Relaxed surfaces of GaAlSbAs (R3m)

Miller indices refer to the conventional cell with roughly a = 4.2 Å, c = 20.8 Å. A slab's termination, or an adsorbate's site, needn't be the most stable one. Unless it was free, the lattice is the bulk crystal's, which may come from another functional.

A (11-20) slab (7 Al, 7 As, 7 Ga and 7 Sb atoms), relaxed in r2SCAN+rVV10:
28
Lattice="7.2426 0 0 -2.4101 6.8234 0 0 0 26.814" pbc="T T F"
Sb 2.28 6.036 6.675
As -0.189 2.545 7.147
Al 1.965 3.576 7.541
Ga 6.915 0.171 7.753
Al 1.129 6.67 9.015
Sb 3.628 2.468 9.188
Ga -1.132 3.366 9.283
As -1.201 5.881 9.327
Sb 2.385 5.91 11.239
Al 2.288 3.288 11.305
As -0.03 2.484 11.359
Ga -2.35 6.786 11.377
Sb 3.617 2.492 13.407
Ga -1.138 3.365 13.407
As -1.218 5.885 13.407
Al 1.105 6.703 13.407
Ga -2.35 6.786 15.437
As -0.03 2.484 15.455
Al 2.288 3.288 15.509
Sb 2.385 5.91 15.575
Ga -1.132 3.366 17.531
As -1.201 5.881 17.487
Sb 3.628 2.468 17.626
Al 1.129 6.67 17.799
Ga 6.915 0.171 19.061
Al 1.965 3.576 19.273
As -0.189 2.545 19.667
Sb 2.28 6.036 20.139

A (01-18) slab (7 Al, 7 As, 7 Ga and 7 Sb atoms), relaxed in r2SCAN+rVV10 with the first 12 atoms held:
28
Lattice="4.178 0 0 0 11.8209 0 0 0 26.9867" pbc="T T F"
Al 0 11.715 11.321
Sb 2.089 1.443 11.422
As 2.089 7.343 11.408
Ga 0 5.921 11.485
Al 2.089 8.761 13.411
As 0 4.39 13.498
Sb 0 10.311 13.512
Ga 2.089 2.967 13.576
Al 0 5.808 15.501
As 2.089 1.437 15.589
Sb 2.089 7.357 15.603
Ga 0 0.014 15.666
Sb 2.089 7.814 6.847
As 2.089 1.338 7.171
Al 0 6.439 7.571
Ga 0 0.23 7.88
Al 2.089 2.822 9.149
Sb 0 4.434 9.252
Ga 2.089 8.779 9.343
As 0 10.17 9.423
As 0 10.304 17.618
Al 2.089 2.715 17.747
Sb 0 4.329 17.708
Ga 2.089 8.927 17.731
Ga 0 6.485 19.217
Al 0 0.207 19.305
As 2.089 7.665 19.847
Sb 2.089 1.491 20.147

A (10-11) slab (8 Al, 8 As, 8 Ga and 8 Sb atoms), relaxed in r2SCAN+rVV10 with the first 12 atoms held:
32
Lattice="7.2426 0 0 2.4101 8.0009 0 0 0 27.2128" pbc="T T F"
Sb 5.958 2.569 11.162
Sb 7.163 6.569 11.162
Al 4.635 0.786 12.52
Al 5.84 4.786 12.52
As 2.321 1.483 12.947
As 3.526 5.483 12.947
Ga 2.409 3.638 14.266
Ga 3.614 7.638 14.266
Sb 5.958 0.387 14.725
Sb 7.163 4.387 14.725
Al 5.84 2.604 16.083
Al 7.045 6.605 16.083
Sb 4.539 0.795 7.198
Sb 5.733 4.842 7.219
Ga 6.975 0.955 8.041
Ga 7.676 3.367 8.049
Al 4.615 2.961 8.758
Al 5.949 6.95 8.801
As 3.617 7.631 9.516
As 2.366 3.659 9.566
Ga 2.411 5.846 10.747
Ga 1.239 1.785 10.781
As 3.522 3.342 16.396
As 4.72 7.276 16.572
Ga 2.631 1.495 17.744
Ga 3.584 5.355 17.85
Sb 7.367 2.155 18.286
Sb 8.271 6.231 18.487
Al 5.477 0.709 19.232
Al 6.551 4.396 19.228
As 3.591 1.949 20.034
As 4.298 4.37 20.056

A (01-15) slab (6 Al, 6 As, 6 Ga and 6 Sb atoms), relaxed in r2SCAN+rVV10 with the first 10 atoms held:
24
Lattice="4.178 0 0 2.089 9.1106 0 0 0 29.4652" pbc="T T F"
Al 2.089 5.131 11.477
As 4.178 0.897 12.564
Ga 4.178 8.64 12.966
Sb 2.089 4.267 13.932
Al 4.178 2.736 14.189
As 4.178 7.612 15.277
Ga 2.089 6.245 15.678
Sb 4.178 1.872 16.644
Al 2.089 0.341 16.901
As 2.089 5.217 17.989
As 4.178 5.608 7.181
Sb 4.178 0.155 8.078
Ga 2.089 4.707 8.111
Al 4.178 7.631 8.621
As 2.089 3.16 10.013
Ga 4.178 1.749 10.158
Sb 4.178 6.723 11.152
Ga 4.178 3.893 18.268
Sb 4.178 8.408 19.361
Al 2.089 6.878 19.831
As 4.178 2.807 20.587
Ga 2.089 1.507 20.717
Al 4.178 4.855 21.861
Sb 2.089 6.265 22.457
